Relaxed structures from a DFT study of Co on Al's site in InAl7N8 (Cm)

They can include metastable forms and reference structures, such as a clean host or a free molecule. Learned potentials proposed many of the starting structures, and made any amorphous part.

A periodic cell (Al27CoIn4N32, atomic moments summing to 3.6 μB), relaxed in r2SCAN:
64
Lattice="-5.0701 6.3149 5.4776 5.0701 6.3149 -5.4776 -5.1002 6.3149 -5.4806" pbc="T T T"
Al -0.036 11.029 -8.2
N -0.742 9.472 -7.441
Al -2.628 9.47 -7.305
Co -2.529 12.63 -7.303
N -0.539 12.631 -7.276
Al -2.629 15.792 -7.305
N -2.985 6.316 -5.474
N 1.913 6.316 -5.454
N -3.174 9.473 -5.452
In -0.002 9.472 -5.487
N 2.108 9.481 -5.476
N -3.175 15.787 -5.452
Al -0.04 6.315 -5.444
Al -5.126 9.473 -5.442
N -2.967 12.63 -5.418
Al -0.032 12.63 -5.423
Al -5.126 15.788 -5.442
N -0.678 7.786 -4.476
Al -2.554 7.892 -4.529
Al 2.536 7.898 -4.536
N -5.757 8.002 -4.465
N -5.749 10.948 -4.471
Al -2.543 11.033 -4.509
N -0.668 11.155 -4.461
Al -2.543 14.227 -4.509
N -5.749 14.313 -4.471
N -5.757 17.259 -4.465
N 1.864 4.712 -2.753
N 1.865 7.919 -2.753
N -3.187 4.717 -2.719
Al -0.039 4.749 -2.731
Al -5.106 7.918 -2.722
N -3.187 7.915 -2.719
Al -0.039 7.882 -2.731
Al -5.107 11.036 -2.724
N -3.193 11.029 -2.706
Al -0.019 11.069 -2.72
Al -5.107 14.225 -2.724
N -3.193 14.231 -2.706
N -0.728 6.315 -1.966
N -5.812 9.474 -1.963
N -0.723 12.63 -1.961
Al -2.504 3.161 -1.826
N -0.587 3.155 -1.813
Al -2.62 6.316 -1.826
Al -2.504 9.47 -1.826
N -0.587 9.476 -1.813
Al -7.589 12.63 -1.826
N -5.669 12.631 -1.819
Al -2.611 12.63 -1.829
N -3.152 6.316 0.033
In 0.019 6.315 -0.022
In -5.072 9.474 -0.009
N -2.963 9.465 0.002
Al -2.535 11.048 0.942
Al -7.624 11.053 0.948
Al -2.531 4.739 0.955
N -5.738 7.79 1.016
Al -2.531 7.892 0.955
N -5.748 11.16 1.002
N -3.173 4.759 2.764
Al -5.089 7.877 2.758
N -3.174 7.873 2.764
In -5.062 6.316 5.469

A periodic cell (Al27CoIn4N32, charge +2), relaxed in r2SCAN:
64
Lattice="-5.0701 6.3149 5.4776 5.0701 6.3149 -5.4776 -5.1002 6.3149 -5.4806" pbc="T T T"
Al -0.045 10.989 -8.229
N -0.737 9.462 -7.435
Al -2.603 9.439 -7.265
Co -2.513 12.631 -7.31
N -0.677 12.631 -7.298
Al -2.603 15.822 -7.265
N -2.953 12.63 -5.575
N -2.964 6.316 -5.473
N 1.913 6.315 -5.465
In 0.005 9.466 -5.482
N 2.111 9.462 -5.46
Al -0.041 6.315 -5.448
Al -5.126 9.471 -5.448
N -3.174 9.461 -5.447
Al -0.042 12.63 -5.388
Al -5.126 15.789 -5.448
N -3.174 15.799 -5.447
Al 2.559 7.868 -4.569
N -0.661 7.783 -4.456
Al -2.551 7.882 -4.516
N -5.755 7.998 -4.479
N -5.747 10.946 -4.474
Al -2.532 10.992 -4.524
N -0.678 11.152 -4.467
N -5.747 14.315 -4.474
Al -2.532 14.268 -4.523
N -5.755 17.263 -4.479
Al -5.115 7.958 -2.751
N -3.211 4.726 -2.702
Al -0.072 4.768 -2.708
N 1.918 4.824 -2.67
N 1.918 7.808 -2.67
N -3.211 7.905 -2.702
Al -0.072 7.863 -2.708
Al -5.104 11.046 -2.727
N -3.188 11.039 -2.737
Al -0.023 11.066 -2.72
Al -5.105 14.215 -2.727
N -3.188 14.222 -2.737
N -5.807 9.484 -1.957
N -0.717 12.63 -1.966
N -0.748 6.315 -1.947
Al -2.51 3.155 -1.824
N -0.579 3.168 -1.819
Al -2.629 6.315 -1.814
Al -2.51 9.476 -1.824
N -0.579 9.463 -1.819
Al -7.581 12.63 -1.828
N -5.667 12.63 -1.82
Al -2.603 12.63 -1.843
N -3.181 6.316 0.029
In -0.021 6.315 -0.011
In -5.065 9.48 -0.005
N -2.959 9.484 0.018
In -10.138 12.63 -0.025
Al -2.511 11.078 0.909
Al -2.536 4.733 0.955
N -5.748 7.794 1.011
Al -2.536 7.898 0.955
Al -7.621 11.064 0.961
N -5.732 11.163 1.021
N -3.176 4.741 2.761
Al -5.093 7.88 2.758
N -3.176 7.89 2.761

A periodic cell (Al27CoIn4N32, charge +2, atomic moments summing to 1.8 μB), relaxed in r2SCAN:
64
Lattice="-5.0701 6.3149 5.4776 5.0701 6.3149 -5.4776 -5.1002 6.3149 -5.4806" pbc="T T T"
Al -0.054 10.991 -8.221
N -0.745 9.462 -7.437
Al -2.61 9.451 -7.273
Co -2.547 12.631 -7.28
N -0.668 12.631 -7.26
Al -2.611 15.81 -7.273
N -2.971 6.316 -5.478
Al -0.046 6.315 -5.451
N 1.908 6.315 -5.468
In 0.004 9.466 -5.486
N 2.113 9.472 -5.466
N -2.907 12.63 -5.487
Al -5.123 9.472 -5.448
N -3.174 9.47 -5.449
Al -0.028 12.63 -5.383
Al -5.123 15.789 -5.448
N -3.175 15.791 -5.449
Al 2.556 7.874 -4.581
N -0.671 7.784 -4.464
Al -2.556 7.883 -4.524
N -5.754 7.998 -4.478
N -5.735 10.951 -4.478
Al -2.531 10.991 -4.493
N -0.673 11.15 -4.465
N -5.735 14.309 -4.477
Al -2.531 14.269 -4.493
N -5.754 17.263 -4.478
N -3.215 4.731 -2.707
Al -0.073 4.767 -2.721
N 1.903 4.819 -2.731
N 1.904 7.812 -2.732
N -3.215 7.901 -2.707
Al -0.072 7.865 -2.722
Al -5.124 7.955 -2.744
Al -5.104 11.045 -2.724
N -3.189 11.03 -2.714
Al -0.021 11.065 -2.718
Al -5.104 14.216 -2.724
N -3.189 14.231 -2.714
N -5.815 9.484 -1.959
N -0.717 12.63 -1.966
N -0.739 6.316 -1.949
Al -2.51 3.164 -1.824
N -0.576 3.17 -1.82
Al -2.624 6.316 -1.817
Al -2.51 9.467 -1.824
N -0.576 9.462 -1.82
Al -7.581 12.631 -1.828
N -5.669 12.63 -1.822
Al -2.605 12.63 -1.838
N -3.168 6.316 0.03
In 0.001 6.315 -0.015
In -5.068 9.48 -0.008
N -2.958 9.475 0.011
In -10.143 12.63 -0.024
Al -2.515 11.071 0.897
Al -2.529 4.736 0.952
N -5.743 7.795 1.013
Al -2.529 7.895 0.952
Al -7.627 11.063 0.954
N -5.742 11.162 1.013
N -3.174 4.741 2.756
Al -5.091 7.88 2.76
N -3.174 7.891 2.756

A periodic cell (Al27CoIn4N32, charge +2, atomic moments summing to 3.6 μB), relaxed in r2SCAN:
64
Lattice="-5.0701 6.3149 5.4776 5.0701 6.3149 -5.4776 -5.1002 6.3149 -5.4806" pbc="T T T"
Al -0.045 10.984 -8.23
N -0.739 9.461 -7.437
Al -2.614 9.437 -7.28
Co -2.518 12.63 -7.298
N -0.633 12.63 -7.281
Al -2.614 15.824 -7.28
N -2.97 6.316 -5.476
N 1.905 6.315 -5.455
In 0 9.471 -5.485
N 2.113 9.473 -5.465
N -2.944 12.63 -5.498
Al -0.045 6.315 -5.449
Al -5.125 9.472 -5.449
N -3.177 9.466 -5.448
Al -0.029 12.63 -5.386
Al -5.125 15.789 -5.449
N -3.177 15.795 -5.448
Al 2.544 7.879 -4.559
N -0.667 7.786 -4.463
Al -2.555 7.886 -4.525
N -5.76 8 -4.479
N -5.741 10.949 -4.476
Al -2.54 10.998 -4.504
N -0.678 11.154 -4.467
N -5.741 14.312 -4.476
Al -2.539 14.263 -4.504
N -5.76 17.261 -4.479
Al -5.115 7.962 -2.753
N -3.205 4.727 -2.708
Al -0.056 4.755 -2.722
N 1.914 4.755 -2.705
N -3.205 7.904 -2.708
Al -0.056 7.876 -2.722
N 1.914 7.876 -2.705
Al -5.104 11.047 -2.723
N -3.188 11.033 -2.719
Al -0.021 11.072 -2.719
Al -5.104 14.214 -2.723
N -3.189 14.228 -2.719
N -0.728 6.315 -1.96
N -5.809 9.485 -1.959
N -0.723 12.63 -1.962
Al -2.511 3.157 -1.822
N -0.578 3.165 -1.819
Al -2.619 6.316 -1.823
Al -2.511 9.474 -1.822
N -0.578 9.466 -1.819
Al -7.585 12.63 -1.833
N -5.669 12.631 -1.82
Al -2.608 12.63 -1.831
N -3.167 6.316 0.024
In -0.018 6.315 -0.019
In -5.071 9.475 -0.008
N -2.957 9.473 0.012
In -10.151 12.631 -0.019
Al -2.526 11.066 0.918
Al -2.537 4.739 0.957
N -5.748 7.792 1.01
Al -2.537 7.892 0.957
Al -7.625 11.06 0.953
N -5.737 11.159 1.014
N -3.175 4.753 2.759
Al -5.091 7.874 2.758
N -3.175 7.878 2.759

A periodic cell (Al27CoIn4N32, charge -2, atomic moments summing to 2 μB), relaxed in r2SCAN:
64
Lattice="-5.0701 6.3149 5.4776 5.0701 6.3149 -5.4776 -5.1002 6.3149 -5.4806" pbc="T T T"
Al -0.048 11.055 -8.184
Co -2.442 12.626 -7.494
N -0.741 9.469 -7.437
Al -2.638 9.476 -7.313
N -0.347 12.63 -7.256
Al -2.639 15.783 -7.313
N -3.003 6.316 -5.47
N 1.897 6.315 -5.469
In 5.054 6.316 -5.466
N -3.176 9.476 -5.451
In 0.014 9.472 -5.483
N 2.118 9.476 -5.472
In -5.023 12.63 -5.535
N -3.176 15.786 -5.45
Al -0.042 6.316 -5.445
Al -5.126 9.484 -5.444
N -2.963 12.63 -5.366
Al -0.032 12.63 -5.428
Al -5.126 15.777 -5.444
N -0.701 7.785 -4.493
Al -2.567 7.901 -4.529
Al 2.536 7.866 -4.467
N -5.742 8.021 -4.467
N -5.748 10.956 -4.474
Al -2.546 11.062 -4.519
Al -2.546 14.199 -4.519
N -5.748 14.304 -4.474
N -5.742 17.239 -4.467
N -0.659 11.149 -4.448
N 1.79 4.585 -2.792
N 1.79 8.046 -2.792
N -3.174 4.693 -2.727
Al -0.046 4.741 -2.74
Al -5.119 7.891 -2.706
N -3.175 7.938 -2.727
Al -0.046 7.89 -2.741
Al -5.107 11.032 -2.73
N -3.197 11.026 -2.698
Al -0.015 11.066 -2.712
Al -5.107 14.229 -2.73
N -3.197 14.235 -2.698
N -0.755 6.316 -1.976
N -5.812 9.477 -1.959
N -0.73 12.63 -1.954
N -0.605 3.142 -1.806
Al -2.51 3.155 -1.818
Al -2.668 6.316 -1.823
Al -2.51 9.477 -1.817
N -0.605 9.489 -1.805
Al -7.592 12.631 -1.818
N -5.674 12.63 -1.821
Al -2.623 12.631 -1.828
In -5.056 9.474 -0.005
N -2.953 9.47 0.006
N -3.133 6.315 0.059
Al -7.637 11.046 0.948
Al -2.524 4.737 0.963
N -5.729 7.796 1.029
Al -2.524 7.894 0.963
Al -2.534 11.08 1.009
N -5.771 11.162 0.985
N -3.173 4.78 2.777
Al -5.085 7.88 2.765
N -3.173 7.852 2.777

A periodic cell (Al27CoIn4N32, charge -4), relaxed in r2SCAN:
64
Lattice="-5.0701 6.3149 5.4776 5.0701 6.3149 -5.4776 -5.1002 6.3149 -5.4806" pbc="T T T"
Al -0.098 11.051 -8.182
N -0.71 9.43 -7.47
N -0.386 12.635 -7.278
Al -2.641 15.772 -7.32
Al -2.614 9.625 -7.242
Co -2.792 12.002 -6.962
In -4.899 12.535 -5.673
In -5.103 6.346 -5.476
In 0.001 9.481 -5.512
N 2.106 9.514 -5.482
Al -5.116 15.76 -5.455
Al -0.022 6.314 -5.442
N -3.21 9.332 -5.384
Al -5.117 9.509 -5.437
Al -0.168 12.652 -5.433
N -3.166 15.822 -5.447
N -2.81 12.753 -5.175
Al -2.53 11.031 -4.668
Al -2.553 7.844 -4.498
N -0.683 7.787 -4.512
Al 2.499 7.919 -4.496
N -5.793 8.021 -4.463
N -5.775 10.968 -4.454
N -5.711 14.252 -4.524
Al -2.491 14.314 -4.453
N -5.736 17.252 -4.497
N -0.635 11.126 -4.433
N 1.803 4.512 -3.007
N 1.782 8.074 -2.827
Al -5.089 14.207 -2.769
N -3.214 4.691 -2.734
Al 0.027 4.825 -2.653
Al -5.159 7.9 -2.703
N -3.232 7.942 -2.735
Al -0.036 7.887 -2.745
Al -5.093 11.035 -2.742
N -3.184 11.024 -2.732
Al 0.005 11.073 -2.715
N -3.18 14.269 -2.67
N -0.912 6.386 -2.05
N -0.699 12.655 -1.969
N -5.812 9.489 -1.942
Al -2.503 9.468 -1.88
Al -2.598 12.635 -1.884
Al -2.501 3.191 -1.81
N -0.606 3.162 -1.793
Al -2.769 6.332 -1.811
N -0.597 9.504 -1.814
N -5.652 12.627 -1.817
Al -7.576 12.654 -1.814
N -2.92 9.432 -0.068
In -5.017 9.525 0.006
N -8.065 12.609 0.01
N -3.142 12.642 -0.024
N -3.194 6.326 0.077
Al -2.509 11.03 0.874
Al -2.54 4.773 0.965
Al -2.502 7.879 0.956
Al -7.62 11.06 0.968
N -5.757 11.185 1.018
N -5.674 7.875 1.059
N -3.159 4.796 2.796
Al -5.023 7.929 2.782
N -3.123 7.885 2.795

A periodic cell (Al27CoIn4N32, charge -3, atomic moments summing to 1.2 μB), relaxed in r2SCAN:
64
Lattice="-5.0701 6.3149 5.4776 5.0701 6.3149 -5.4776 -5.1002 6.3149 -5.4806" pbc="T T T"
Al -0.067 11.05 -8.189
N -0.722 9.449 -7.46
Al -2.615 9.546 -7.29
N -0.347 12.633 -7.275
Al -2.639 15.765 -7.329
Co -2.847 12.17 -7.031
N -2.993 6.308 -5.47
N 1.929 6.323 -5.485
In 0.016 9.478 -5.506
N 2.12 9.509 -5.487
Al -5.112 15.765 -5.45
N -3.161 15.804 -5.454
Al -0.023 6.318 -5.444
N -3.181 9.416 -5.421
Al -5.118 9.504 -5.439
Al -0.089 12.641 -5.435
N -2.89 12.683 -5.185
N -0.688 7.79 -4.514
Al -2.555 7.877 -4.516
Al 2.513 7.917 -4.502
N -5.773 8.019 -4.47
N -5.758 10.97 -4.465
Al -2.526 11.035 -4.546
N -5.726 14.273 -4.506
Al -2.509 14.264 -4.473
N -5.741 17.249 -4.488
N -0.638 11.134 -4.439
N 1.823 4.544 -2.933
N 1.788 8.056 -2.832
Al -5.087 14.216 -2.758
N -3.204 4.686 -2.743
Al 0 4.815 -2.681
Al -5.146 7.902 -2.709
Al -0.039 7.884 -2.747
N -3.221 7.958 -2.744
Al -5.092 11.037 -2.741
N -3.18 11.02 -2.695
Al 0.008 11.07 -2.712
N -3.177 14.26 -2.677
N -0.909 6.371 -2.052
N -5.812 9.488 -1.956
N -0.704 12.648 -1.97
Al -2.599 12.638 -1.859
Al -2.495 3.186 -1.82
N -0.594 3.164 -1.8
Al -2.771 6.332 -1.828
Al -2.5 9.463 -1.848
N -0.595 9.499 -1.809
Al -7.573 12.642 -1.816
N -5.651 12.631 -1.82
In 0.118 6.268 -0.163
In -0.002 0.019 0.003
N -2.938 9.44 -0.036
In -5.043 9.505 -0.005
N -3.171 6.322 0.076
Al -2.517 11.032 0.901
Al -2.527 4.762 0.966
N -5.694 7.838 1.043
Al -2.508 7.882 0.96
Al -7.616 11.056 0.958
N -5.75 11.178 1.003
N -3.155 4.788 2.791
Al -5.043 7.914 2.771
N -3.136 7.87 2.789

A periodic cell (Al27CoIn4N32, charge -1, atomic moments summing to 2.8 μB), relaxed in r2SCAN:
64
Lattice="-5.0701 6.3149 5.4776 5.0701 6.3149 -5.4776 -5.1002 6.3149 -5.4806" pbc="T T T"
Al -0.03 11.041 -8.194
N -0.739 9.473 -7.441
Al -2.634 9.475 -7.315
Co -2.494 12.63 -7.322
N -0.451 12.63 -7.281
Al -2.635 15.786 -7.315
N -2.993 6.316 -5.473
N 1.913 6.316 -5.45
In 5.066 6.316 -5.476
N -3.175 9.474 -5.453
In -0.002 9.476 -5.487
N 2.105 9.49 -5.482
In -5.063 12.63 -5.511
N -3.175 15.787 -5.452
Al -0.038 6.315 -5.442
Al -5.127 9.477 -5.44
N -2.989 12.631 -5.368
Al -0.036 12.63 -5.438
Al -5.127 15.784 -5.44
N -0.684 7.786 -4.483
Al -2.556 7.897 -4.533
Al 2.525 7.909 -4.519
N -5.759 8.007 -4.463
N -5.756 10.948 -4.47
Al -2.552 11.052 -4.51
N -0.668 11.155 -4.458
Al -2.551 14.209 -4.51
N -5.756 14.313 -4.47
N -5.759 17.254 -4.463
N 1.844 4.653 -2.778
N 1.844 7.978 -2.778
N -3.175 4.708 -2.727
Al -0.024 4.747 -2.736
Al -5.101 7.904 -2.716
N -3.176 7.923 -2.727
Al -0.024 7.884 -2.736
Al -5.108 11.032 -2.727
N -3.195 11.027 -2.695
Al -0.018 11.068 -2.719
Al -5.108 14.229 -2.728
N -3.195 14.234 -2.695
N -0.733 6.315 -1.974
N -5.81 9.473 -1.963
N -0.726 12.63 -1.958
N -0.592 3.15 -1.81
Al -2.503 3.162 -1.827
Al -2.631 6.316 -1.828
Al -2.503 9.469 -1.826
N -0.592 9.481 -1.809
Al -7.589 12.63 -1.823
N -5.668 12.631 -1.818
Al -2.616 12.63 -1.824
N -3.144 6.316 0.039
In -5.073 9.469 -0.009
N -2.965 9.456 -0.005
Al -7.626 11.049 0.945
Al -2.532 4.743 0.958
N -5.737 7.79 1.02
Al -2.532 7.888 0.959
Al -2.545 11.037 0.959
N -5.755 11.16 0.995
N -3.175 4.771 2.769
Al -5.088 7.878 2.758
N -3.175 7.86 2.77

A periodic cell (Al27CoIn4N32, charge +1, atomic moments summing to 0.9 μB), relaxed in r2SCAN:
64
Lattice="-5.0701 6.3149 5.4776 5.0701 6.3149 -5.4776 -5.1002 6.3149 -5.4806" pbc="T T T"
Al -0.054 11.009 -8.215
N -0.74 9.467 -7.438
Al -2.614 9.463 -7.283
Co -2.539 12.63 -7.281
N -0.651 12.63 -7.267
Al -2.614 15.798 -7.284
N -2.978 6.316 -5.475
N 1.912 6.315 -5.469
In 0.003 9.467 -5.485
N 2.111 9.472 -5.47
In -5.074 12.63 -5.501
N -2.931 12.631 -5.462
Al -0.042 6.315 -5.45
Al -5.124 9.478 -5.445
N -3.173 9.475 -5.448
Al -0.049 12.631 -5.398
Al -5.124 15.783 -5.445
N -3.173 15.786 -5.448
Al 2.544 7.879 -4.56
N -0.675 7.783 -4.469
Al -2.556 7.888 -4.526
N -5.758 8.001 -4.477
N -5.747 10.953 -4.477
Al -2.528 11.015 -4.503
N -0.665 11.147 -4.457
Al -2.528 14.246 -4.503
N -5.747 14.307 -4.477
N -5.758 17.26 -4.477
N -3.211 4.729 -2.71
Al -0.049 4.77 -2.728
N 1.9 4.79 -2.731
N 1.9 7.841 -2.731
Al -5.124 7.937 -2.738
N -3.211 7.902 -2.71
Al -0.049 7.861 -2.729
Al -5.107 11.041 -2.728
N -3.19 11.03 -2.715
Al -0.016 11.062 -2.717
Al -5.107 14.219 -2.728
N -3.19 14.231 -2.715
N -0.739 6.316 -1.955
N -5.81 9.479 -1.96
N -0.718 12.63 -1.967
Al -2.507 3.164 -1.826
N -0.577 3.172 -1.82
Al -2.622 6.316 -1.817
Al -2.507 9.467 -1.826
N -0.576 9.459 -1.82
Al -7.583 12.63 -1.825
N -5.668 12.63 -1.821
Al -2.607 12.63 -1.838
N -3.176 6.315 0.029
In -5.067 9.479 -0.007
N -2.959 9.474 0.007
In -10.15 12.631 -0.022
Al -2.527 11.067 0.917
Al -2.534 4.738 0.953
N -5.735 7.799 1.021
Al -2.534 7.893 0.953
Al -7.627 11.059 0.952
N -5.746 11.163 1.009
N -3.172 4.746 2.762
Al -5.086 7.884 2.761
N -3.172 7.885 2.762

A periodic cell (Al27CoIn4N32, charge +1, atomic moments summing to 2.7 μB), relaxed in r2SCAN:
64
Lattice="-5.0701 6.3149 5.4776 5.0701 6.3149 -5.4776 -5.1002 6.3149 -5.4806" pbc="T T T"
Al -0.05 10.999 -8.223
N -0.734 9.462 -7.436
Al -2.614 9.434 -7.287
Co -2.529 12.63 -7.32
N -0.626 12.631 -7.275
Al -2.614 15.827 -7.288
N -2.98 6.316 -5.471
N 1.91 6.315 -5.456
In 0.003 9.469 -5.484
N 2.112 9.476 -5.471
N -2.96 12.63 -5.485
Al -0.042 6.315 -5.445
Al -5.126 9.476 -5.446
N -3.175 9.472 -5.446
Al -0.046 12.63 -5.395
Al -5.126 15.785 -5.446
N -3.174 15.789 -5.446
N -0.674 7.786 -4.468
Al -2.556 7.888 -4.524
Al 2.534 7.888 -4.542
N -5.765 8.004 -4.476
N -5.748 10.951 -4.474
Al -2.534 11.021 -4.512
N -0.669 11.148 -4.461
Al -2.534 14.239 -4.512
N -5.747 14.31 -4.474
N -5.765 17.257 -4.476
N -3.206 4.728 -2.708
N 1.905 4.711 -2.712
Al -0.034 4.756 -2.732
Al -5.12 7.947 -2.745
N -3.206 7.903 -2.708
Al -0.035 7.875 -2.731
N 1.905 7.92 -2.713
Al -5.103 11.044 -2.726
N -3.188 11.032 -2.72
Al -0.017 11.068 -2.718
Al -5.103 14.217 -2.726
N -3.188 14.228 -2.72
N -0.726 6.315 -1.967
N -5.804 9.484 -1.959
N -0.722 12.63 -1.962
Al -2.506 3.159 -1.824
N -0.577 3.167 -1.819
Al -2.614 6.316 -1.819
Al -2.506 9.472 -1.824
N -0.578 9.464 -1.819
Al -7.584 12.63 -1.824
N -5.666 12.631 -1.819
Al -2.608 12.63 -1.83
N -3.174 6.316 0.025
In 0 6.315 -0.023
In -5.067 9.478 -0.006
N -2.958 9.469 0.006
Al -2.537 11.057 0.936
Al -2.538 4.741 0.955
N -5.739 7.798 1.017
Al -2.538 7.89 0.955
Al -7.626 11.058 0.953
N -5.745 11.16 1.01
N -3.174 4.765 2.762
Al -5.087 7.877 2.76
N -3.174 7.866 2.762
In -5.058 6.315 5.464

A periodic cell (Al27CoIn4N32, charge +1, atomic moments summing to 4.4 μB), relaxed in r2SCAN:
64
Lattice="-5.0701 6.3149 5.4776 5.0701 6.3149 -5.4776 -5.1002 6.3149 -5.4806" pbc="T T T"
Al -0.033 11.008 -8.218
N -0.74 9.469 -7.439
Al -2.618 9.446 -7.287
Co -2.533 12.63 -7.308
N -0.589 12.63 -7.293
Al -2.618 15.815 -7.287
N -2.974 6.316 -5.473
N 1.911 6.315 -5.451
In -0.001 9.473 -5.486
N 2.108 9.476 -5.47
N -2.971 12.63 -5.476
Al -0.041 6.316 -5.445
Al -5.125 9.471 -5.445
N -3.174 9.468 -5.449
Al -0.03 12.63 -5.414
Al -5.126 15.79 -5.445
N -3.175 15.793 -5.449
Al 2.545 7.89 -4.551
N -0.668 7.787 -4.467
Al -2.549 7.887 -4.522
N -5.757 8 -4.473
N -5.747 10.945 -4.47
Al -2.545 11.016 -4.51
N -0.678 11.16 -4.468
Al -2.545 14.245 -4.51
N -5.746 14.316 -4.47
N -5.757 17.261 -4.472
N -3.194 4.72 -2.712
N 1.89 4.739 -2.718
Al -0.052 4.751 -2.722
Al -5.104 7.937 -2.74
N -3.194 7.911 -2.711
Al -0.052 7.88 -2.722
N 1.89 7.893 -2.718
Al -5.105 11.039 -2.722
N -3.191 11.034 -2.715
Al -0.022 11.071 -2.722
Al -5.105 14.222 -2.722
N -3.191 14.227 -2.715
N -0.726 6.315 -1.961
N -5.81 9.476 -1.961
N -0.723 12.63 -1.962
Al -2.506 3.157 -1.824
N -0.582 3.158 -1.816
Al -2.618 6.315 -1.825
Al -2.506 9.474 -1.825
N -0.582 9.473 -1.816
Al -7.587 12.63 -1.827
N -5.669 12.63 -1.819
Al -2.609 12.63 -1.829
N -3.159 6.316 0.029
In -0.017 6.315 -0.013
In -5.071 9.473 -0.008
N -2.963 9.471 0.008
In -10.152 12.63 -0.019
Al -2.525 11.056 0.926
Al -2.533 4.737 0.955
N -5.748 7.786 1.01
Al -2.533 7.895 0.955
Al -7.619 11.059 0.956
N -5.738 11.159 1.01
N -3.176 4.756 2.76
Al -5.092 7.875 2.756
N -3.176 7.876 2.76

A periodic cell (Al27CoIn4N32, atomic moments summing to 3.6 μB), relaxed in r2SCAN:
64
Lattice="-5.0701 6.3149 5.4776 5.0701 6.3149 -5.4776 -5.1002 6.3149 -5.4806" pbc="T T T"
Al -0.037 11.035 -8.199
N -0.741 9.471 -7.441
Al -2.63 9.478 -7.312
Al -2.522 12.631 -7.302
N -0.603 12.626 -7.292
Al -2.631 15.789 -7.302
In -5.075 6.328 -5.479
Al -0.03 6.292 -5.453
N 1.917 6.314 -5.452
N -3.204 9.536 -5.475
In -0.02 9.468 -5.486
N 2.096 9.472 -5.469
In -5.092 12.628 -5.482
N -2.983 12.641 -5.471
Al -0.04 12.628 -5.44
Al -5.124 15.789 -5.441
N -3.174 15.781 -5.449
N -0.631 7.76 -4.469
Co -2.564 7.898 -4.524
Al 2.531 7.894 -4.523
N -5.758 8.009 -4.464
N -5.767 10.947 -4.463
Al -2.551 11.066 -4.52
N -0.673 11.157 -4.463
Al -2.549 14.21 -4.52
N -5.757 14.319 -4.467
N -5.748 17.265 -4.469
N -3.191 4.72 -2.711
Al -0.02 4.754 -2.723
N 1.895 4.762 -2.717
Al -5.119 7.914 -2.715
N -3.214 7.928 -2.65
Al -0.021 7.869 -2.711
N 1.895 7.876 -2.711
Al -5.106 11.032 -2.725
N -3.189 11.037 -2.711
Al -0.02 11.068 -2.72
Al -5.103 14.226 -2.726
N -3.188 14.227 -2.711
N -0.726 6.311 -1.956
N -5.814 9.478 -1.956
N -0.715 12.63 -1.952
Al -2.51 3.158 -1.822
N -0.591 3.158 -1.819
Al -2.613 6.314 -1.82
Al -2.501 9.484 -1.813
N -0.582 9.471 -1.815
Al -7.58 12.626 -1.849
N -5.664 12.63 -1.823
Al -2.607 12.632 -1.823
Al -0.038 3.168 0.036
N -3.16 6.315 0.033
In -5.069 9.464 -0.009
N -2.96 9.478 0.02
N -8.03 12.581 -0.022
Al -2.543 4.734 0.955
N -5.741 7.781 1.014
Al -2.535 7.895 0.957
Al -7.611 11.032 0.963
N -5.736 11.149 1.012
Al -2.53 11.057 0.956
N -3.179 4.751 2.761
Al -5.092 7.877 2.757
N -3.176 7.877 2.767

A periodic cell (Al27CoIn4N32, charge +2), relaxed in r2SCAN:
64
Lattice="-5.0701 6.3149 5.4776 5.0701 6.3149 -5.4776 -5.1002 6.3149 -5.4806" pbc="T T T"
Al -0.033 11.034 -8.213
Al -2.597 9.454 -7.363
N -0.725 9.465 -7.447
Al -2.518 12.626 -7.318
N -0.587 12.636 -7.312
Al -2.619 15.794 -7.317
N 1.886 6.322 -5.452
In 0.003 9.497 -5.508
N 2.096 9.469 -5.467
In -5.086 12.628 -5.493
N -2.975 12.616 -5.487
Al -0.031 12.64 -5.456
N -3.162 15.807 -5.464
N -2.95 6.384 -5.431
N -3.145 9.418 -5.423
Al -5.117 15.791 -5.448
N -0.772 7.783 -4.473
Co -2.549 7.908 -4.542
Al 2.523 7.889 -4.528
N -5.776 7.991 -4.484
N -5.752 10.938 -4.481
Al -2.515 11.088 -4.491
N -0.649 11.161 -4.468
Al -2.542 14.207 -4.531
N -5.746 14.319 -4.482
N -5.751 17.262 -4.479
Al -5.149 7.904 -2.753
N -3.16 7.908 -2.804
N -3.188 4.707 -2.716
Al -0.006 4.749 -2.726
N 1.906 4.743 -2.714
Al -0.029 7.885 -2.677
N 1.874 7.879 -2.729
Al -5.101 11.031 -2.74
N -3.185 11.045 -2.72
Al -0.001 11.079 -2.723
Al -5.087 14.225 -2.745
N -3.179 14.227 -2.725
N -0.715 6.311 -1.972
N -5.794 9.466 -1.979
N -0.712 12.633 -1.958
Al -7.561 12.658 -1.882
Al -2.502 3.146 -1.83
N -0.574 3.157 -1.816
Al -2.585 6.266 -1.831
Al -2.473 9.527 -1.833
N -0.575 9.484 -1.825
N -5.665 12.631 -1.832
Al -2.61 12.643 -1.829
Al -0.083 3.144 0.032
N -3.151 6.324 0
In -5.075 9.459 -0.02
N -2.963 9.468 -0.022
Al -5.113 12.584 -0.008
In -0.011 12.632 -0.011
Al -2.534 4.745 0.947
Al -2.522 7.896 0.928
Al -2.539 11.049 0.942
N -5.74 7.782 1.004
Al -7.595 11.019 0.991
N -5.734 11.156 1.005
Al -5.088 7.877 2.743
N -3.17 7.878 2.744
N -3.16 4.773 2.774
